Relaxed surfaces of MnGaIr (P63/mmc)

Miller indices refer to the conventional cell with roughly a = 4.3 Å, c = 5.5 Å. A slab's termination, or an adsorbate's site, needn't be the most stable one. Unless it was free, the lattice is the bulk crystal's, which may come from another functional.

A (0001) slab (4 Ga, 4 Ir and 4 Mn atoms, net moment 0.3 μB), relaxed in r2SCAN with the first 6 atoms held:
12
Lattice="4.2933 0 0 -2.1467 3.7181 0 0 0 23.796" pbc="T T F"
Ga 2.147 1.239 9.864
Ir 0 2.479 9.864
Mn 0 0 11.228
Ir 2.147 1.239 12.568
Ga 0 2.479 12.568
Mn 0 0 13.909
Ga 0 2.479 6.94
Ir 2.147 1.239 7.435
Mn 0 0 8.398
Ga 2.147 1.239 15.238
Ir 0 2.479 15.36
Mn 0 0 16.539

A (0001) slab (8 Ga, 8 Ir and 8 Mn atoms, net moment 2.1 μB), relaxed in r2SCAN with the first 10 atoms held:
24
Lattice="4.2933 0 0 0 7.4362 0 0 0 25.1367" pbc="T T F"
Ga 2.147 1.239 11.205
Ir 0 2.479 11.205
Ga 0 4.957 11.205
Ir 2.147 6.197 11.205
Mn 0 0 12.568
Mn 2.147 3.718 12.568
Ir 2.147 1.239 13.909
Ga 0 2.479 13.909
Ir 0 4.957 13.909
Ga 2.147 6.197 13.909
Mn 0 0.018 7.412
Ga 0 2.567 8.331
Ga 2.147 6.093 8.348
Ir 2.147 1.169 8.573
Ir 0 5.021 8.734
Mn 2.147 3.651 9.733
Mn 0 0.053 9.917
Mn 2.147 3.677 15.172
Mn 0 0.064 15.369
Ir 2.147 6.118 16.333
Ir 0 2.58 16.522
Ga 2.147 1.168 16.72
Ga 0 5.064 16.815
Mn 2.147 3.658 17.797

A (10-12) slab (20 Ga, 20 Ir and 20 Mn atoms), relaxed in r2SCAN with the first 20 atoms held:
60
Lattice="4.2933 0 0 0 18.3899 0 0 0 23.7967" pbc="T T F"
Ir 2.147 1.798 10.076
Ga 0 6.395 10.076
Ir 2.147 10.993 10.076
Ga 0 15.59 10.076
Ir 0 4.39 11.534
Ga 2.147 8.988 11.534
Ir 0 13.585 11.534
Ga 2.147 18.183 11.534
Mn 0 1.584 11.889
Mn 2.147 6.195 11.908
Mn 0 10.779 11.889
Mn 2.147 15.39 11.908
Ga 2.147 3.388 12.263
Ir 0 7.986 12.263
Ga 2.147 12.583 12.263
Ir 0 17.181 12.263
Ir 2.147 1.384 13.721
Ga 0 5.981 13.721
Ir 2.147 10.578 13.721
Ga 0 15.176 13.721
Ga 2.147 5.819 7.176
Ga 2.147 15.014 7.176
Mn 2.147 3.028 7.453
Mn 2.147 12.223 7.453
Mn 0 7.524 7.574
Mn 0 16.719 7.574
Ga 2.147 0.218 7.651
Ir 0 1.37 7.723
Ga 2.147 9.413 7.651
Ir 0 10.565 7.723
Ir 0 4.758 7.804
Ir 0 13.953 7.804
Ir 2.147 7.444 9.272
Ir 2.147 16.639 9.272
Ga 0 2.981 9.531
Ga 0 12.176 9.531
Mn 2.147 4.634 9.671
Mn 2.147 13.829 9.671
Mn 0 9.16 9.79
Mn 0 18.355 9.79
Mn 0 3.237 14.027
Mn 0 12.432 14.027
Mn 2.147 7.738 14.08
Mn 2.147 16.933 14.08
Ga 0 0.212 14.29
Ga 0 9.407 14.29
Ir 2.147 4.935 14.521
Ir 2.147 14.13 14.521
Ir 0 7.618 16.002
Ir 0 16.813 16.002
Ir 0 1.843 16.105
Ir 0 11.038 16.105
Ga 2.147 2.967 16.173
Mn 0 4.809 16.198
Ga 2.147 12.162 16.173
Mn 0 14.004 16.198
Mn 2.147 0.173 16.366
Mn 2.147 9.368 16.366
Ga 2.147 6.571 16.575
Ga 2.147 15.766 16.575

A (10-13) slab (28 Ga, 28 Ir and 28 Mn atoms), relaxed in r2SCAN with the first 30 atoms held:
84
Lattice="4.2933 0 0 0 24.7927 0 0 0 25.5502" pbc="T T F"
Ir 2.147 1.705 10.945
Ir 0 14.101 10.945
Mn 2.147 4.52 11.07
Mn 0 16.917 11.07
Ir 2.147 7.346 11.215
Ir 0 19.742 11.215
Ga 0 6.23 11.756
Ga 2.147 18.627 11.756
Mn 0 9.056 11.902
Mn 2.147 21.452 11.902
Ga 0 11.871 12.026
Ga 2.147 24.267 12.026
Ir 2.147 10.756 12.567
Ir 0 23.152 12.567
Mn 0 1.175 12.692
Mn 2.147 13.571 12.692
Ir 0 4 12.838
Ir 2.147 16.396 12.838
Ga 2.147 2.885 13.378
Ga 0 15.281 13.378
Mn 2.147 5.71 13.524
Mn 0 18.106 13.524
Ga 2.147 8.525 13.649
Ga 0 20.922 13.649
Ir 0 7.41 14.189
Ir 2.147 19.807 14.189
Mn 0 10.226 14.314
Mn 2.147 22.622 14.314
Ir 2.147 0.654 14.46
Ir 0 13.051 14.46
Ga 0 8.948 7.127
Ga 2.147 21.344 7.127
Mn 2.147 11.283 7.82
Mn 0 23.679 7.82
Ir 2.147 8.593 8.196
Ir 0 20.989 8.196
Ga 2.147 0.508 8.388
Ga 0 12.904 8.388
Ir 0 1.684 8.541
Ir 2.147 14.081 8.541
Mn 2.147 3.348 8.608
Ga 2.147 6.136 8.589
Mn 0 15.745 8.608
Ga 0 18.532 8.589
Ir 0 4.924 9.234
Ir 0 10.506 9.203
Ir 2.147 17.32 9.234
Ir 2.147 22.903 9.203
Mn 0 7.612 9.472
Mn 2.147 20.008 9.472
Ga 2.147 9.719 10.331
Mn 2.147 12.343 10.333
Ga 0 22.115 10.331
Mn 0 24.74 10.333
Ga 0 2.919 10.634
Ga 2.147 15.316 10.634
Ga 2.147 11.831 14.838
Ga 0 24.227 14.838
Mn 0 2.414 15.091
Mn 2.147 14.81 15.091
Ga 0 5.211 15.322
Ga 2.147 17.607 15.322
Ir 2.147 4.013 15.869
Mn 2.147 6.927 15.871
Ir 0 16.409 15.869
Mn 0 19.323 15.871
Ir 2.147 9.787 16.238
Ir 0 22.183 16.238
Ga 0 8.578 16.596
Ga 2.147 20.974 16.596
Ir 0 0.672 16.933
Mn 0 11.385 16.864
Ir 2.147 13.069 16.933
Mn 2.147 23.781 16.864
Ga 2.147 1.777 17.119
Ga 0 14.173 17.119
Mn 0 3.518 17.503
Mn 2.147 15.914 17.503
Ir 0 6.344 17.699
Ir 2.147 18.74 17.699
Ga 2.147 5.252 18.159
Ga 0 17.648 18.159
Mn 2.147 7.997 18.288
Mn 0 20.393 18.288

A (11-20) slab (20 Ga, 20 Ir and 20 Mn atoms), relaxed in r2SCAN with the first 12 atoms held:
60
Lattice="7.4362 0 0 0 10.8167 0 0 0 22.9066" pbc="T T F"
Mn 0 0.011 11.453
Ga 2.479 1.352 11.453
Ir 4.957 1.352 11.453
Mn 0 2.693 11.453
Ir 2.479 4.056 11.453
Ga 4.957 4.056 11.453
Mn 0 5.42 11.453
Ga 2.479 6.76 11.453
Ir 4.957 6.76 11.453
Mn 0 8.101 11.453
Ir 2.479 9.465 11.453
Ga 4.957 9.465 11.453
Ga 2.516 1.352 6.987
Ga 4.949 4.056 7.008
Ga 2.516 6.76 6.987
Ga 4.949 9.465 7.008
Ir 5.028 1.352 7.237
Ir 2.422 4.056 7.186
Ir 5.028 6.76 7.237
Ir 2.422 9.465 7.186
Mn 0.029 0.027 7.284
Mn 0.029 2.677 7.284
Mn 0.029 5.435 7.284
Mn 0.029 8.086 7.284
Mn 3.717 0.017 9.285
Ir 1.303 1.352 9.274
Ga 6.228 1.352 9.348
Mn 3.717 2.687 9.285
Ga 1.236 4.056 9.328
Ir 6.154 4.056 9.258
Mn 3.717 5.426 9.285
Ir 1.303 6.76 9.274
Ga 6.228 6.76 9.348
Mn 3.717 8.095 9.285
Ga 1.236 9.465 9.328
Ir 6.154 9.465 9.258
Mn 3.717 0.017 13.622
Ir 1.303 1.352 13.633
Ga 6.228 1.352 13.558
Mn 3.717 2.687 13.622
Ga 1.236 4.056 13.578
Ir 6.154 4.056 13.648
Mn 3.717 5.426 13.622
Ir 1.303 6.76 13.633
Ga 6.228 6.76 13.558
Mn 3.717 8.095 13.622
Ga 1.236 9.465 13.578
Ir 6.154 9.465 13.648
Mn 0.029 0.027 15.623
Mn 0.029 2.677 15.623
Mn 0.029 5.435 15.623
Mn 0.029 8.086 15.623
Ir 5.028 1.352 15.67
Ir 2.422 4.056 15.721
Ir 5.028 6.76 15.67
Ir 2.422 9.465 15.721
Ga 2.516 1.352 15.919
Ga 4.949 4.056 15.899
Ga 2.516 6.76 15.919
Ga 4.949 9.465 15.899

A (21-30) slab (32 Ga, 32 Ir and 32 Mn atoms), relaxed in r2SCAN with the first 36 atoms held:
96
Lattice="10.8167 0 0 0 11.359 0 0 0 25.5625" pbc="T T F"
Ir 1.352 3.245 10.908
Ga 4.056 3.245 10.908
Ir 6.76 3.245 10.908
Ga 9.465 3.245 10.908
Mn 0.011 0.811 11.376
Mn 2.693 0.811 11.376
Mn 5.42 0.811 11.376
Mn 8.101 0.811 11.376
Ga 1.352 9.736 11.844
Ir 4.056 9.736 11.844
Ga 6.76 9.736 11.844
Ir 9.465 9.736 11.844
Ir 1.352 7.302 12.313
Ga 4.056 7.302 12.313
Ir 6.76 7.302 12.313
Ga 9.465 7.302 12.313
Mn 0.011 4.868 12.781
Mn 2.693 4.868 12.781
Mn 5.42 4.868 12.781
Mn 8.101 4.868 12.781
Ga 1.352 2.434 13.25
Ir 4.056 2.434 13.25
Ga 6.76 2.434 13.25
Ir 9.465 2.434 13.25
Ir 1.352 0 13.718
Ga 4.056 0 13.718
Ir 6.76 0 13.718
Ga 9.465 0 13.718
Mn 0.011 8.925 14.187
Mn 2.693 8.925 14.187
Mn 5.42 8.925 14.187
Mn 8.101 8.925 14.187
Ga 1.352 6.491 14.655
Ir 4.056 6.491 14.655
Ga 6.76 6.491 14.655
Ir 9.465 6.491 14.655
Mn 3.076 11.164 7.278
Mn 8.484 11.164 7.278
Ga 1.127 8.854 7.67
Ga 6.535 8.854 7.67
Ir 3.892 8.726 7.897
Ir 9.3 8.726 7.897
Ga 3.76 6.221 8
Ga 9.169 6.221 8
Ir 1.088 6.403 8.299
Ir 6.496 6.403 8.299
Mn 2.521 3.925 8.519
Mn 7.929 3.925 8.519
Mn 5.282 3.925 8.581
Mn 10.691 3.925 8.581
Ga 1.054 1.492 8.891
Ga 6.462 1.492 8.891
Ir 3.776 1.58 9.059
Ir 9.185 1.58 9.059
Ga 4.693 10.581 9.375
Ga 10.101 10.581 9.375
Ir 1.89 10.498 9.498
Ir 7.298 10.498 9.498
Mn 2.784 8.04 10.068
Mn 8.193 8.04 10.068
Mn 0.11 8.154 10.056
Mn 5.518 8.154 10.056
Ir 4.585 5.695 10.436
Ir 9.994 5.695 10.436
Ga 1.886 5.645 10.461
Ga 7.295 5.645 10.461
Ga 3.862 4.049 15.136
Ga 9.27 4.049 15.136
Ir 1.196 4.033 15.213
Ir 6.604 4.033 15.213
Mn 5.387 1.648 15.421
Mn 10.796 1.648 15.421
Mn 2.641 1.655 15.492
Mn 8.049 1.655 15.492
Ir 4.511 10.519 16.057
Ir 9.919 10.519 16.057
Ga 1.929 10.504 16.217
Ga 7.337 10.504 16.217
Ir 1.05 8.133 16.497
Ir 6.458 8.133 16.497
Ga 3.713 8.168 16.665
Ga 9.122 8.168 16.665
Mn 2.57 5.73 16.852
Mn 7.978 5.73 16.852
Mn 5.339 5.66 16.956
Mn 10.747 5.66 16.956
Ir 4.476 3.178 17.337
Ir 9.885 3.178 17.337
Ir 0.95 0.951 17.624
Ir 6.359 0.951 17.624
Ga 1.875 3.26 17.68
Ga 7.283 3.26 17.68
Ga 3.606 0.852 17.887
Ga 9.014 0.852 17.887
Mn 0.275 9.879 18.289
Mn 5.683 9.879 18.289
